Relaxed structures: Pm-3m CuAu3(111) on C2/m TaSb2(10-1)

4 cells of CuAu3(111) on 3 of TaSb2(10-1), with [1-21] along [101]; the film is strained by −2.6% and −4.3% in the plane and +4.2% along its normal. The learned potential PET-MAD placed the film on the substrate, for up to three pairs of terminations. DFT then relaxed up to 6 Å on each side of the interface, with the rest of the substrate held and the rest of the film rigid, and the same atoms of each slab alone.

The interface (60 Au, 20 Cu, 36 Sb and 18 Ta atoms), relaxed in r2SCAN+rVV10:
134
Lattice="0 9.3698 0 -11.0156 0 0 0 0 35.84" pbc="T T F"
Sb -9.179 2.496 6.566
Sb -5.508 2.496 6.566
Sb -1.836 2.496 6.566
Sb -9.177 6.29 7.064
Sb -5.505 6.29 7.064
Sb -1.834 6.29 7.064
Ta -7.346 4.343 7.994
Ta -3.674 4.343 7.994
Ta -0.002 4.343 7.994
Ta -7.343 1.392 8.546
Ta -3.672 1.392 8.546
Ta 0 1.392 8.546
Sb -9.175 8.525 8.844
Sb -5.503 8.525 8.844
Sb -1.832 8.525 8.844
Sb -9.18 3.136 9.865
Sb -5.509 3.136 9.865
Sb -1.837 3.136 9.865
Sb -7.345 5.812 10.433
Sb -3.673 5.812 10.433
Sb -0.001 5.812 10.433
Sb -11.014 0.313 11.164
Sb -7.343 0.313 11.164
Sb -3.671 0.313 11.164
Ta -9.18 7.598 11.753
Ta -5.508 7.598 11.753
Ta -1.836 7.598 11.753
Ta -9.18 4.601 12.414
Ta -5.503 4.599 12.416
Ta -1.841 4.6 12.415
Sb -11.014 2.505 12.927
Sb -7.346 2.504 12.927
Sb -3.67 2.491 12.944
Sb -11.012 6.432 13.71
Sb -7.347 6.433 13.709
Sb -3.672 6.438 13.711
Sb -1.835 9.047 14.315
Sb -9.181 9.069 14.289
Sb -5.506 9.052 14.313
Sb -9.183 3.682 15.233
Sb -5.488 3.671 15.209
Sb -1.852 3.676 15.212
Ta -7.321 1.549 15.56
Ta -3.668 1.512 15.598
Ta -0.025 1.546 15.557
Ta -10.979 7.884 16.275
Ta -7.377 7.895 16.266
Ta -3.674 7.878 16.289
Sb -5.539 5.892 17.007
Sb -1.813 5.884 17.031
Sb -9.17 5.877 17.149
Sb -9.184 0.491 17.327
Sb -5.524 0.414 17.427
Sb -1.81 0.399 17.429
Au -10.466 2.469 19.268
Au -7.702 2.478 19.264
Au -4.944 2.494 19.336
Au -10.525 7.232 19.32
Au -7.661 7.226 19.296
Au -2.197 2.481 19.368
Au -6.326 4.799 19.429
Au -0.826 4.795 19.411
Au -4.913 7.138 19.485
Cu -9.087 4.831 19.557
Au -2.239 7.136 19.554
Au -3.59 0.113 19.688
Cu -3.567 4.773 19.668
Cu -0.8 0.178 19.829
Au -9.075 0.101 19.898
Cu -6.356 0.188 19.851
Au -9.075 3.264 21.816
Cu -6.338 3.255 21.776
Cu -0.8 3.254 21.774
Au -3.576 3.241 21.873
Au -10.451 5.585 21.861
Au -7.702 5.587 21.862
Au -6.344 7.912 21.92
Au -0.79 7.915 21.933
Au -4.938 0.914 22.022
Au -2.205 0.914 22.019
Au -4.963 5.574 21.967
Au -2.168 5.565 21.988
Cu -9.075 7.895 22.047
Cu -3.572 7.898 21.984
Au -10.467 0.963 22.062
Au -7.693 0.959 22.068
Cu -9.078 1.543 24.349
Au -6.324 1.543 24.349
Cu -3.57 1.543 24.349
Au -0.816 1.543 24.349
Au -10.455 3.886 24.349
Au -7.701 3.886 24.349
Au -4.947 3.886 24.349
Au -2.193 3.886 24.349
Au -9.078 6.228 24.349
Cu -6.324 6.228 24.349
Au -3.57 6.228 24.349
Cu -0.816 6.228 24.349
Au -10.455 8.571 24.349
Au -7.701 8.571 24.349
Au -4.947 8.571 24.349
Au -2.193 8.571 24.349
Au -10.448 2.312 26.756
Au -7.707 2.314 26.755
Au -4.94 2.312 26.756
Au -2.199 2.314 26.755
Cu -9.08 4.66 26.78
Au -6.323 4.662 26.754
Cu -3.572 4.66 26.78
Au -0.815 4.662 26.754
Au -10.461 6.998 26.755
Au -7.694 6.997 26.756
Au -4.953 6.998 26.755
Au -2.186 6.997 26.756
Au -9.077 9.347 26.754
Cu -6.326 9.345 26.78
Au -3.569 9.347 26.754
Cu -0.818 9.345 26.78
Cu -6.323 3.09 29.038
Cu -0.815 3.09 29.038
Cu -9.077 7.775 29.038
Cu -3.569 7.775 29.038
Au -10.463 0.743 29.264
Au -7.693 0.738 29.264
Au -4.955 0.743 29.264
Au -2.185 0.738 29.264
Au -9.074 3.094 29.267
Au -3.566 3.094 29.267
Au -10.446 5.423 29.264
Au -7.709 5.428 29.264
Au -4.939 5.423 29.264
Au -2.201 5.428 29.264
Au -6.32 7.779 29.267
Au -0.812 7.779 29.267

The strained slab of Pm-3m CuAu3(111) alone (60 Au and 20 Cu atoms), relaxed in r2SCAN+rVV10:
80
Lattice="0 9.3698 0 -11.0156 0 0 0 0 23.04" pbc="T T F"
Au -9.073 0.18 6.656
Au -3.566 0.18 6.656
Au -10.462 2.535 6.667
Au -7.684 2.535 6.666
Au -4.954 2.536 6.665
Au -2.176 2.535 6.667
Au -6.319 4.865 6.656
Au -0.812 4.865 6.657
Au -10.438 7.22 6.668
Au -7.708 7.22 6.664
Au -4.93 7.22 6.666
Au -2.2 7.221 6.667
Cu -6.319 0.191 6.865
Cu -0.812 0.191 6.866
Cu -9.073 4.876 6.866
Cu -3.565 4.876 6.866
Au -10.446 0.961 9.137
Au -7.702 0.96 9.138
Au -4.939 0.961 9.137
Au -2.194 0.96 9.138
Au -9.073 3.297 9.135
Cu -6.321 3.301 9.136
Au -3.566 3.297 9.135
Cu -0.813 3.301 9.136
Au -10.456 5.644 9.138
Au -7.692 5.646 9.138
Au -4.948 5.645 9.138
Au -2.185 5.646 9.138
Cu -9.074 7.986 9.135
Au -6.319 7.982 9.134
Cu -3.567 7.986 9.136
Au -0.812 7.982 9.135
Cu -9.073 1.706 11.521
Au -6.319 1.706 11.521
Cu -3.565 1.706 11.521
Au -0.811 1.706 11.521
Au -10.45 4.049 11.521
Au -7.696 4.049 11.521
Au -4.942 4.049 11.521
Au -2.188 4.049 11.521
Au -9.073 6.391 11.521
Cu -6.319 6.391 11.521
Au -3.565 6.391 11.521
Cu -0.811 6.391 11.521
Au -10.45 8.734 11.521
Au -7.696 8.734 11.521
Au -4.942 8.734 11.521
Au -2.188 8.734 11.521
Au -9.072 0.14 13.927
Au -3.564 0.14 13.927
Au -10.443 2.475 13.929
Au -7.702 2.477 13.928
Au -4.935 2.475 13.929
Au -2.194 2.477 13.928
Au -6.318 4.825 13.927
Au -0.81 4.825 13.927
Au -10.456 7.161 13.928
Au -7.689 7.16 13.929
Au -4.948 7.161 13.928
Au -2.181 7.16 13.929
Cu -6.321 0.138 13.952
Cu -0.813 0.138 13.952
Cu -9.075 4.823 13.952
Cu -3.567 4.823 13.952
Cu -6.318 3.253 16.21
Cu -0.81 3.253 16.21
Cu -9.072 7.938 16.21
Cu -3.564 7.938 16.21
Au -10.458 0.905 16.437
Au -7.687 0.901 16.437
Au -4.95 0.905 16.437
Au -2.18 0.901 16.437
Au -9.069 3.257 16.439
Au -3.561 3.257 16.439
Au -10.441 5.586 16.437
Au -7.704 5.59 16.437
Au -4.934 5.586 16.437
Au -2.196 5.59 16.437
Au -6.315 7.942 16.439
Au -0.807 7.942 16.439
